Relaxed point defects in Pb4Zr3TiO12 (I4mm)

Each is one defect in a periodic cell, named by the atoms that it adds and removes. Nearby atoms may have rearranged, and its site needn't be the most stable one. Unless it was free, the lattice is the bulk crystal's, which may come from another functional.

Ti in place of one Pb atom (O48Pb15Ti5Zr12), loosely relaxed in r2SCAN:
80
Lattice="-8.1478 8.1478 0 8.1478 8.1478 0 0 8.1478 -8.5596" pbc="T T T"
Pb 2.034 18.275 -8.524
Pb -1.833 10.24 -8.449
Pb -6.026 14.438 -8.446
Pb 2.175 14.546 -8.36
Pb -1.718 18.366 -8.367
Pb 6.383 14.362 -8.34
Pb -1.737 14.5 -8.339
O -0.285 12.31 -8.118
O -3.97 16.017 -8.123
O 4.035 16.101 -8.078
O -0.231 20.416 -8.073
O -0.169 7.935 -8.039
O -3.919 12.338 -8.021
O 4.238 12.402 -7.986
O -0.138 16.2 -7.977
Ti -4.044 12.227 -6.243
Zr 0.057 12.22 -6.153
Ti 4.124 12.254 -6.232
Zr -4.05 16.329 -6.159
Zr 0.03 8.155 -6.063
O -5.995 12.353 -6.054
Zr 4.085 16.376 -6.064
Zr 0.11 20.359 -6.064
O -3.928 10.287 -6.036
O 2.053 15.994 -5.975
Zr 0.04 16.316 -5.962
O -0.304 18.338 -5.995
O 2.058 7.94 -5.933
O -0.231 10.183 -5.946
O 4.117 10.257 -5.917
O 2.126 12.239 -5.916
O -0.131 6.074 -5.714
O -2.059 8.001 -5.712
O -2.112 12.269 -5.693
O 6.017 12.25 -5.694
O -4.019 14.173 -5.702
O -0.116 14.223 -5.717
O 4.1 14.158 -5.694
O -2.056 16.166 -5.695
Pb -2.059 10.391 -4.256
Pb -2.076 14.2 -4.284
Pb 6.094 14.22 -4.288
Pb 2.278 10.358 -4.213
Pb 6.035 10.366 -4.24
Pb 2.23 14.139 -4.242
Pb -5.865 14.219 -4.241
Pb -6.017 10.248 -3.964
O 0.136 3.922 -3.811
O 3.932 8.246 -3.822
O -4.219 8.306 -3.811
O 0.113 12.075 -3.835
O 0.104 8.236 -3.727
O -4.301 12.014 -3.697
O 3.892 12.032 -3.725
O 0.083 16.371 -3.681
Ti 0.055 8.18 -1.961
Zr 0.031 12.218 -1.856
Ti -0.062 16.216 -1.9
Zr -0.014 4.195 -1.815
Zr -3.934 8.123 -1.819
Zr 4.116 8.152 -1.841
O -2.022 3.839 -1.707
O -4.268 6.114 -1.71
O 3.869 6.097 -1.656
O -1.925 8.173 -1.652
O -2.031 12.032 -1.677
Zr -4.041 12.228 -1.713
Zr 4.09 12.219 -1.728
O -0.019 6.206 -1.644
O 6.187 8.174 -1.634
O -0.006 14.316 -1.625
O 0.068 1.932 -1.376
O -6.197 8.185 -1.396
O 1.954 8.165 -1.439
O 0.049 10.1 -1.438
O 3.963 10.148 -1.37
O 1.993 3.875 -1.27
O -4.247 10.13 -1.262
O 2.018 12.135 -1.344
Ti -6.177 10.09 -1.056

Ti in place of one Pb atom (O48Pb15Ti5Zr12, charge -2), loosely relaxed in r2SCAN:
80
Lattice="-8.1478 8.1478 0 8.1478 8.1478 0 0 8.1478 -8.5596" pbc="T T T"
Pb -1.995 10.059 -8.473
Pb -6.126 14.253 -8.532
Pb -1.831 14.351 -8.47
Pb 6.326 14.463 -8.501
Pb 1.984 18.292 -8.535
Pb 1.975 14.476 -8.443
Pb -1.799 18.247 -8.426
O -0.191 8.045 -8.062
O -0.195 12.468 -8.076
O -3.862 16.094 -8.106
O 4.18 16.179 -8.065
O -0.129 20.411 -8.084
O -3.945 12.362 -8.001
O 4.254 12.408 -7.951
O -0.163 16.14 -7.976
Ti -4.057 12.23 -6.236
Ti 4.13 12.272 -6.206
Zr -4.056 16.293 -6.164
Zr 0.033 8.169 -6.076
Zr 0.049 12.234 -6.129
Zr 4.08 16.358 -6.077
Zr 0.052 20.349 -6.102
O -3.893 10.291 -6.025
O -6.001 12.363 -6.04
O 2.047 15.92 -6.048
Zr 0.021 16.314 -5.975
O -0.362 18.333 -6.046
O 2.057 8.15 -5.941
O -0.246 10.206 -5.943
O 4.187 10.264 -5.92
O 2.128 12.255 -5.921
O -0.049 6.101 -5.72
O -2.054 8.032 -5.68
O -2.125 12.311 -5.682
O 6.054 12.294 -5.682
O -4.05 14.201 -5.696
O 4.124 14.174 -5.657
O -0.108 14.234 -5.622
O -2.055 16.186 -5.61
Pb 5.985 10.274 -4.276
Pb -2.061 10.385 -4.267
Pb 2.181 14.223 -4.252
Pb 6.115 14.228 -4.267
Pb 2.27 10.275 -4.249
Pb -5.946 14.035 -4.228
Pb -2.069 14.212 -4.224
Pb -6.1 10.169 -3.998
O 0.216 3.984 -3.817
O -4.286 8.27 -3.808
O 3.942 8.365 -3.804
O 3.934 11.996 -3.755
O 0.05 12.065 -3.823
O 0.095 8.268 -3.739
O -4.341 12.076 -3.679
O 0.184 16.422 -3.725
Ti 0.019 8.165 -1.971
Ti 0.076 16.357 -1.878
Zr 0.022 4.114 -1.807
Zr -4.02 8.142 -1.792
Zr 4.091 8.141 -1.837
Zr -0.011 12.227 -1.844
Zr 4.103 12.212 -1.788
O -2.028 4.133 -1.653
O -4.193 6.092 -1.662
O 3.88 6.109 -1.65
O 0.075 6.227 -1.654
O -1.937 8.199 -1.686
O -2.056 12.047 -1.661
Zr -4.089 12.207 -1.688
O 6.141 8.126 -1.598
O 0.029 14.275 -1.587
O -0.103 2.041 -1.406
O 1.965 8.223 -1.412
O 0.037 10.098 -1.415
O 2.029 12.138 -1.363
O -6.116 8.069 -1.338
O -4.234 10.149 -1.278
O 4.056 10.17 -1.324
O 2.008 3.921 -1.191
Ti -6.279 10.036 -1.12

Ti in place of one Pb atom (O48Pb15Ti5Zr12, charge -1, atomic moments summing to 0.9 μB), loosely relaxed in r2SCAN:
80
Lattice="-8.1478 8.1478 0 8.1478 8.1478 0 0 8.1478 -8.5596" pbc="T T T"
Pb -1.941 10.11 -8.473
Pb -6.125 14.308 -8.535
Pb 2.016 18.306 -8.519
Pb -1.778 14.427 -8.368
Pb 2.019 14.529 -8.392
Pb 6.291 14.476 -8.445
Pb -1.777 18.312 -8.397
O -0.21 12.468 -8.086
O -3.871 16.069 -8.122
O 4.164 16.132 -8.067
O -0.18 20.403 -8.089
O -0.223 7.996 -8.047
O -3.964 12.36 -8.018
O 4.244 12.4 -7.978
O -0.155 16.109 -7.968
Ti -4.057 12.229 -6.253
Ti 4.123 12.263 -6.223
Zr -4.062 16.301 -6.176
Zr 0.031 8.167 -6.07
O -3.919 10.289 -6.05
Zr 0.059 12.23 -6.134
Zr 4.088 16.374 -6.068
Zr 0.058 20.363 -6.105
O -0.258 10.201 -5.956
O -6.01 12.351 -6.041
O 2.053 15.96 -6.032
Zr 0.029 16.313 -5.956
O -0.313 18.334 -6.035
O 2.054 8.116 -5.938
O 4.167 10.264 -5.929
O 2.132 12.25 -5.925
O -0.068 6.098 -5.701
O -2.057 8.015 -5.676
O -2.133 12.304 -5.704
O 6.046 12.278 -5.701
O -4.049 14.2 -5.704
O 4.118 14.163 -5.678
O -0.11 14.226 -5.64
O -2.057 16.184 -5.649
Pb 5.991 10.297 -4.274
Pb -2.029 10.406 -4.257
Pb -2.074 14.212 -4.254
Pb 6.098 14.221 -4.28
Pb 2.286 10.283 -4.244
Pb -5.922 14.069 -4.242
Pb 2.207 14.199 -4.247
Pb -6.073 10.227 -3.981
O 0.204 3.961 -3.802
O -4.268 8.27 -3.805
O 3.94 8.362 -3.812
O 0.037 12.054 -3.828
O 0.11 8.286 -3.725
O 3.927 11.988 -3.744
O -4.353 12.057 -3.686
O 0.139 16.409 -3.723
Ti 0.036 8.187 -1.963
Ti 0.012 16.293 -1.902
Zr -0.005 4.176 -1.805
Zr -3.964 8.118 -1.807
Zr 4.092 8.147 -1.839
Zr -0.006 12.229 -1.844
Zr 4.096 12.213 -1.769
O -2.022 3.985 -1.658
O -4.262 6.099 -1.705
O 3.876 6.106 -1.672
O 0.055 6.226 -1.659
O -1.925 8.185 -1.682
O -2.058 12.008 -1.674
Zr -4.073 12.229 -1.695
O 6.142 8.142 -1.597
O 0.027 14.276 -1.596
O 0.007 2.028 -1.351
O 1.958 8.212 -1.408
O 0.033 10.092 -1.408
O 2.016 12.117 -1.358
O -6.131 8.148 -1.339
O -4.263 10.135 -1.28
O 4.016 10.163 -1.326
O 1.997 3.888 -1.232
Ti -6.225 10.066 -1.088

Ti in place of one Pb atom (O48Pb15Ti5Zr12, charge +1, atomic moments summing to 0.8 μB), loosely relaxed in r2SCAN:
80
Lattice="-8.1478 8.1478 0 8.1478 8.1478 0 0 8.1478 -8.5596" pbc="T T T"
Pb -1.759 10.201 -8.48
Pb -5.987 14.386 -8.513
Pb -1.777 14.408 -8.403
Pb 2.114 14.48 -8.431
Pb -1.699 18.231 -8.395
Pb -1.899 22.175 -8.347
O -0.134 11.979 -8.1
O -4.16 16.042 -8.114
O 3.918 16.154 -8.118
O -0.109 16.363 -8.05
O -0.198 20.272 -8.098
O 0.444 8.825 -8.011
O -4.077 12.341 -8.037
O 4.172 12.418 -7.938
Ti -4.04 12.225 -6.262
Ti 4.113 12.24 -6.157
O -0.301 6.189 -6.114
Zr 0.116 8.25 -6.107
Zr 0.099 12.202 -6.125
Zr -4.065 16.294 -6.14
Zr 4.116 16.336 -6.126
Zr 0.088 20.405 -6.086
O -4.297 10.272 -5.981
O -0.368 14.223 -6.034
Zr 0.037 16.283 -6.032
O -1.999 8.416 -5.907
O 3.977 10.267 -5.857
O -6.036 12.364 -5.882
O 2.121 12.412 -5.863
O 2.044 16.054 -5.853
O -2.157 12.042 -5.821
O 6.03 12.16 -5.782
O -3.977 14.153 -5.76
O -2.067 16.462 -5.826
O -0.014 18.355 -5.768
O 2.068 7.979 -5.681
O 4.219 14.227 -5.73
O 0.087 10.234 -5.522
Pb -1.919 6.069 -4.291
Pb 6.088 10.239 -4.303
Pb -1.989 14.074 -4.266
Pb -1.934 10.235 -4.228
Pb -5.833 10.32 -4.213
Pb 2.355 14.182 -4.172
Pb 2.318 10.232 -4.133
Pb -5.764 14.185 -4.116
O -0.001 4.295 -3.868
O 4.049 8.179 -3.797
O -4.119 8.335 -3.829
O 3.97 12.162 -3.793
O -0.101 12.402 -3.833
O -0.116 16.071 -3.784
O -0.061 8.036 -3.729
O -4.267 12.051 -3.643
Ti -0.079 16.164 -2.016
Zr -0.014 4.147 -1.867
Ti 0.032 8.146 -1.947
Zr 4.161 8.112 -1.8
Zr -4.006 8.153 -1.823
Zr 0.002 12.229 -1.85
Zr 4.093 12.21 -1.798
O -0.02 1.931 -1.715
O -4.328 6.121 -1.68
O 3.765 6.054 -1.604
O -1.985 8.101 -1.568
O -6.271 8.188 -1.586
O -0.09 10.1 -1.629
Zr -4.131 12.134 -1.639
O -2.029 4.066 -1.548
O 0.036 6.181 -1.48
O 6.206 8.086 -1.514
O 1.927 8.201 -1.545
O 3.999 10.149 -1.485
O 2.002 12.105 -1.491
O -2.091 12.231 -1.522
O -0.002 14.322 -1.439
O 1.921 3.736 -1.309
O -4.437 10.09 -1.248
Ti -6.453 9.945 -0.651
Pb 2.076 10.107 -0.01

O in place of one Zr atom (O49Pb16Ti4Zr11, charge +2), loosely relaxed in r2SCAN:
80
Lattice="-8.1478 8.1478 0 8.1478 8.1478 0 0 8.1478 -8.5596" pbc="T T T"
Pb -6.118 14.302 -8.55
Pb 5.911 14.352 -8.453
Pb 6.177 18.097 -8.542
Pb -2.084 18.278 -8.474
Pb 1.821 10.072 -8.439
Pb 1.839 14.492 -8.433
Pb 1.958 18.401 -8.449
O -0.079 8.01 -8.185
O -3.669 15.974 -8.074
O 4.268 16.21 -8.104
O 0.017 20.352 -8.122
O -4.104 12.279 -7.988
O 4.276 12.329 -8
O -0.237 16.024 -7.959
O -0.316 13.186 -7.686
O -0.233 12.869 -6.397
Zr 0.087 8.014 -6.242
Ti -4.229 12.163 -6.215
Ti 4.205 12.253 -6.216
O 0.364 10.097 -6.085
O -6.055 15.968 -6.11
Zr -4 16.22 -6.062
Zr 4.069 16.354 -6.086
Zr -0.018 20.366 -6.12
O 2.043 15.828 -5.989
Zr -0.005 16.334 -5.969
O 0.283 18.298 -5.984
O 3.579 18.386 -6.023
O 4.13 10.187 -5.945
O -6.11 12.498 -5.928
O -0.346 6.099 -5.762
O -2.007 8.655 -5.807
O 2.41 12.366 -5.79
O 4.449 14.234 -5.837
O 6.114 12.028 -5.743
O -3.962 14.093 -5.655
O -0.095 14.033 -5.569
O -1.992 16.194 -5.608
O -2.48 11.942 -5.406
Pb -1.262 10.397 -4.738
Pb 2.074 10.498 -4.466
Pb 2.107 14.101 -4.334
Pb 5.851 10.238 -4.155
Pb -5.917 14.103 -4.21
Pb 6.019 14.078 -4.16
Pb -6.016 10.291 -4.132
Pb -2.164 13.984 -4.143
O 0.11 3.991 -3.857
O 3.999 8.171 -3.858
O -4.195 8.252 -3.897
O -0.092 8.568 -3.772
O -0.063 11.768 -3.688
O 4.305 12.149 -3.728
O 0.143 16.243 -3.728
O -4.628 12.174 -3.593
Ti 0.013 8.287 -1.978
Zr 0.013 4.079 -1.925
Zr 4.027 8.149 -1.882
Zr -4.122 8.181 -1.938
Ti -0.02 16.186 -1.934
O 6.206 8.141 -1.66
Zr -4.189 12.19 -1.651
Zr -0.062 12.216 -1.699
Zr 4.121 12.209 -1.733
O 0.071 14.28 -1.714
O -4.015 6.141 -1.597
O 4.102 6.113 -1.564
O -0.015 6.24 -1.615
O -1.969 8.168 -1.647
O -2.106 12.117 -1.577
O 0.009 2.014 -1.46
O -6.16 8.143 -1.456
O 1.935 8.192 -1.533
O 4.245 10.164 -1.462
O 2.057 12.127 -1.519
O -1.95 4.205 -1.354
O -4.136 10.127 -1.291
O -0.027 10.055 -1.334
O 1.896 4.083 -1.113
Pb -1.934 6.435 -0.171

O in place of one Zr atom (O49Pb16Ti4Zr11), loosely relaxed in r2SCAN:
80
Lattice="-8.1478 8.1478 0 8.1478 8.1478 0 0 8.1478 -8.5596" pbc="T T T"
Pb -1.924 10.106 -8.526
Pb 1.902 10.055 -8.527
Pb 5.939 14.441 -8.469
Pb -6.066 14.516 -8.475
Pb -1.966 14.554 -8.475
Pb 1.862 18.384 -8.519
Pb 1.872 14.601 -8.434
O 0.098 8.078 -8.152
O 4.015 16.038 -8.12
O -4.125 16.119 -8.112
O 0.062 20.234 -8.125
O -4.228 12.347 -8.028
O 4.188 12.381 -8.038
O 0.019 16.034 -7.952
O -0.009 13.049 -7.607
Ti 4.155 12.231 -6.259
O 0.002 12.814 -6.32
Zr -0.012 8.13 -6.181
Ti -4.176 12.243 -6.249
Zr -4.065 16.339 -6.098
Zr 4.04 16.339 -6.101
Zr -0.011 20.356 -6.135
O -2.071 7.989 -5.979
O -4.32 10.231 -5.998
O 4.299 10.245 -5.997
O 2.05 8.037 -5.861
O -0.01 10.109 -5.883
O -2.025 15.881 -5.923
O 2.004 15.885 -5.881
Zr -0.014 16.335 -5.928
O 0.056 18.286 -5.932
O -6.109 12.24 -5.757
O -2.379 12.236 -5.792
O 2.357 12.226 -5.783
O 6.099 12.246 -5.819
O 0.023 6.074 -5.725
O -4.219 14.174 -5.735
O 4.187 14.152 -5.727
O 0.016 13.968 -5.58
Pb -1.747 10.528 -4.408
Pb 1.734 10.513 -4.398
Pb -2.291 14.079 -4.297
Pb 2.28 14.061 -4.309
Pb -6.101 14.271 -4.295
Pb 6.053 14.259 -4.297
Pb -5.891 10.449 -4.197
Pb 5.832 10.425 -4.164
O -0.042 3.956 -3.856
O -4.122 8.162 -3.895
O 4.177 8.224 -3.874
O -0.047 8.186 -3.731
O -0.024 11.921 -3.684
O -4.294 12.122 -3.704
O 4.31 12.131 -3.69
O -0.047 16.239 -3.715
Ti -0.018 8.16 -1.973
Zr -0.011 4.109 -1.94
Zr -4.077 8.182 -1.923
Zr 4.054 8.173 -1.902
Ti -0.025 16.234 -1.917
O 4.243 6.13 -1.667
Zr -4.138 12.24 -1.722
Zr 4.106 12.225 -1.691
Zr -0.01 12.297 -1.749
O -4.129 6.135 -1.614
O -0.025 6.178 -1.569
O 1.964 8.107 -1.59
O -6.184 8.201 -1.564
O 2.05 12.03 -1.577
O 0.031 14.34 -1.637
O -1.987 8.139 -1.54
O 6.199 8.182 -1.487
O -2.054 12.076 -1.51
O -0.011 2.024 -1.428
O -0.012 10.024 -1.444
O -4.127 10.164 -1.376
O 4.218 10.154 -1.385
O -1.961 4.052 -1.278
O 1.95 4.052 -1.335
Pb -1.99 10.199 -0.018

O in place of one Zr atom (O49Pb16Ti4Zr11, charge -2, atomic moments summing to 1.7 μB), loosely relaxed in r2SCAN:
80
Lattice="-8.1478 8.1478 0 8.1478 8.1478 0 0 8.1478 -8.5596" pbc="T T T"
Pb 1.957 14.419 -8.512
Pb -6.227 18.065 -8.468
Pb 2.066 18.073 -8.463
Pb 6.044 18.209 -8.512
Pb -1.983 22.407 -8.539
Pb 1.812 22.445 -8.497
Pb -2.092 14.529 -8.435
Pb -2.205 18.186 -8.399
O 0.092 8.108 -8.062
O -3.937 16.345 -8.099
O 0.022 16.295 -8.095
O 4.003 16.402 -8.105
O 0.008 20.56 -8.105
O -4.058 12.154 -8.024
O 4.194 12.197 -7.99
O -0.406 12.379 -7.9
O 0.394 11.985 -7.042
Ti -4.109 12.239 -6.24
Ti 4.174 12.202 -6.194
Zr 0.002 8.093 -6.065
Zr 0.017 16.332 -6.099
Zr 4.082 16.271 -6.088
Zr 0.025 20.356 -6.108
O 4.509 10.233 -5.958
O -4.414 14.173 -5.968
Zr -4.058 16.279 -6.045
O -2.027 7.91 -5.907
O 2.077 8.443 -5.875
O -6.062 11.931 -5.888
O 4.01 14.19 -5.856
O -2.028 15.942 -5.937
O 2.05 16.618 -5.943
O -0.361 18.357 -5.855
O 0.397 6.078 -5.824
O -3.938 10.244 -5.803
O 6.129 12.491 -5.829
O 2.402 12.036 -5.694
O -2.31 12.351 -5.745
O 0.191 14.343 -5.71
O -0.147 10.071 -5.638
Pb -1.948 10.526 -4.38
Pb -1.662 14.034 -4.364
Pb 1.713 10.357 -4.318
Pb 1.874 13.844 -4.336
Pb -5.845 10.263 -4.249
Pb 5.992 10.328 -4.19
Pb -5.978 14.142 -4.229
Pb 5.854 14.169 -4.205
O -4.078 8.142 -3.862
O 4.111 8.142 -3.87
O 0.06 4.065 -3.848
O 0.014 8.028 -3.66
O -4.384 12.227 -3.689
O 4.368 12.222 -3.729
O 0.055 12.27 -3.695
O -0.04 16.386 -3.663
Zr -0.001 4.072 -1.919
Zr -4.095 8.133 -1.898
Ti -0.029 8.125 -1.895
Zr 4.091 8.132 -1.904
Ti -0.02 16.303 -1.902
Zr 4.094 12.234 -1.753
Zr -0.006 12.118 -1.71
Zr -4.138 12.222 -1.725
O 0.019 10.08 -1.592
O -0.012 14.373 -1.554
O -3.962 6.134 -1.486
O 0.021 6.139 -1.471
O -1.968 8.14 -1.53
O 1.983 8.124 -1.519
O -6.164 8.174 -1.537
O 6.168 8.171 -1.509
O -4.08 10.167 -1.465
O 4.105 10.16 -1.496
O -2.068 12.311 -1.528
O 2.053 12.296 -1.537
O 0.016 1.997 -1.414
O -1.971 3.997 -1.419
O 4.005 6.136 -1.421
O 1.952 4.078 -1.239

O in place of one Zr atom (O49Pb16Ti4Zr11, charge -1, atomic moments summing to 0.9 μB), loosely relaxed in r2SCAN:
80
Lattice="-8.1478 8.1478 0 8.1478 8.1478 0 0 8.1478 -8.5596" pbc="T T T"
Pb -1.927 10.107 -8.531
Pb 1.903 10.062 -8.524
Pb -1.972 14.526 -8.458
Pb 5.94 14.484 -8.455
Pb -6.105 14.561 -8.472
Pb 1.846 18.359 -8.534
Pb 1.885 14.566 -8.41
O 0.101 8.081 -8.115
O 4.1 16.106 -8.117
O -4.177 16.168 -8.105
O 0.048 20.24 -8.12
O -4.197 12.312 -8.025
O 4.195 12.348 -8.03
O 0.017 16.095 -7.998
O -0.01 12.8 -7.686
O -0.014 12.726 -6.368
Ti -4.179 12.239 -6.244
Ti 4.162 12.231 -6.249
Zr -0.012 8.131 -6.137
Zr -4.074 16.346 -6.098
Zr 4.052 16.346 -6.101
Zr -0.012 20.358 -6.129
O -4.315 10.234 -5.97
O 4.311 10.243 -5.965
Zr -0.014 16.332 -5.992
O -2.064 7.993 -5.938
O -2.029 15.891 -5.936
O 2.009 15.897 -5.915
O 0.039 18.284 -5.933
O 2.047 8.057 -5.828
O -0.021 10.109 -5.836
O -6.112 12.234 -5.762
O -2.396 12.234 -5.754
O 2.374 12.21 -5.77
O 6.104 12.252 -5.802
O 0.03 13.987 -5.755
O 0.036 6.072 -5.725
O -4.219 14.179 -5.749
O 4.183 14.157 -5.749
Pb -1.743 10.541 -4.371
Pb 1.743 10.524 -4.371
Pb -2.234 14.098 -4.324
Pb 2.208 14.062 -4.345
Pb 6.018 14.238 -4.28
Pb -6.073 14.255 -4.286
Pb -5.892 10.441 -4.188
Pb 5.83 10.422 -4.138
O -4.134 8.161 -3.889
O 4.179 8.208 -3.866
O -0.032 3.963 -3.848
O -0.044 8.174 -3.712
O -0.017 11.972 -3.687
O -4.34 12.137 -3.687
O 4.336 12.153 -3.68
O -0.042 16.215 -3.738
Ti -0.019 8.153 -1.953
Zr -0.01 4.117 -1.933
Zr -4.076 8.179 -1.918
Zr 4.042 8.179 -1.893
Ti -0.027 16.251 -1.945
Zr -4.139 12.244 -1.712
Zr 4.099 12.239 -1.687
Zr -0.01 12.311 -1.74
O -4.128 6.142 -1.587
O 4.212 6.136 -1.624
O -0.013 6.183 -1.583
O 1.97 8.15 -1.582
O -6.193 8.206 -1.562
O 2.05 12.015 -1.583
O 0.05 14.349 -1.621
O -0.016 2.007 -1.453
O -1.995 8.146 -1.538
O 6.213 8.165 -1.501
O -2.055 12.081 -1.533
O -0.023 10.044 -1.45
O -4.135 10.168 -1.394
O 4.252 10.163 -1.427
O 1.946 4.035 -1.325
O -1.957 4.056 -1.286
Pb -1.988 10.198 -0.021

O in place of one Zr atom (O49Pb16Ti4Zr11, charge +1, atomic moments summing to 0.9 μB), loosely relaxed in r2SCAN:
80
Lattice="-8.1478 8.1478 0 8.1478 8.1478 0 0 8.1478 -8.5596" pbc="T T T"
Pb 1.874 10.074 -8.505
Pb 5.939 14.39 -8.507
Pb -6.069 14.462 -8.53
Pb -2.023 14.498 -8.489
Pb 1.906 18.314 -8.482
Pb -2.077 18.369 -8.502
Pb 1.897 14.543 -8.443
O 0.028 7.987 -8.174
O -4.139 16.114 -8.108
O 4.163 16.152 -8.103
O -0.047 20.349 -8.122
O -4.094 12.264 -7.981
O 4.231 12.33 -8.006
O 0.051 16.098 -8.025
O -0.002 12.873 -7.61
O -0.064 12.759 -6.315
Zr 0.067 8.028 -6.231
Ti -4.226 12.155 -6.212
Ti 4.194 12.267 -6.221
Zr -4.045 16.27 -6.108
Zr 4.076 16.352 -6.09
Zr -0.021 20.378 -6.13
O 0.346 10.082 -6.016
Zr 0.012 16.347 -6.032
O 0.259 18.309 -5.971
O 3.599 18.378 -5.997
O 2.052 7.824 -5.911
O 4.121 10.217 -5.914
O -6.118 12.468 -5.899
O 2.052 15.836 -5.915
O -2.001 16.107 -5.884
O -2.01 8.639 -5.846
O 6.103 12.05 -5.763
O 4.433 14.231 -5.81
O -0.324 6.104 -5.722
O 2.417 12.374 -5.723
O -3.986 14.1 -5.71
O -0.08 14.014 -5.634
O -2.425 11.939 -5.493
Pb -1.305 10.366 -4.68
Pb 2.041 10.509 -4.42
Pb 2.152 14.146 -4.29
Pb 5.83 10.293 -4.158
Pb -2.196 14.007 -4.206
Pb -5.939 14.136 -4.232
Pb -6.002 10.317 -4.136
Pb 6.009 14.101 -4.141
O 0.069 3.986 -3.867
O -4.119 8.222 -3.881
O 4.11 8.164 -3.873
O 0.033 16.243 -3.769
O -0.25 8.556 -3.681
O -0.088 11.759 -3.67
O -4.532 12.17 -3.662
O 4.35 12.151 -3.692
Ti -0.026 16.216 -1.973
Zr 0.005 4.125 -1.94
Zr -4.089 8.184 -1.901
Ti -0.064 8.24 -1.875
Zr 4.029 8.162 -1.898
Zr -4.179 12.211 -1.704
Zr -0.031 12.246 -1.691
Zr 4.111 12.211 -1.694
O 0.035 14.295 -1.738
O -4.069 6.129 -1.589
O 4.159 6.12 -1.617
O -0.006 6.231 -1.648
O -6.188 8.149 -1.565
O 6.208 8.148 -1.588
O 1.948 8.205 -1.588
O -2.1 12.094 -1.553
O 2.05 12.06 -1.568
O 0.012 1.999 -1.484
O -2.003 8.176 -1.475
O 4.249 10.154 -1.461
O -4.164 10.16 -1.361
O -1.94 4.082 -1.326
O -0.046 10.063 -1.307
O 1.918 4.062 -1.213
Pb 6.22 10.045 -0.026
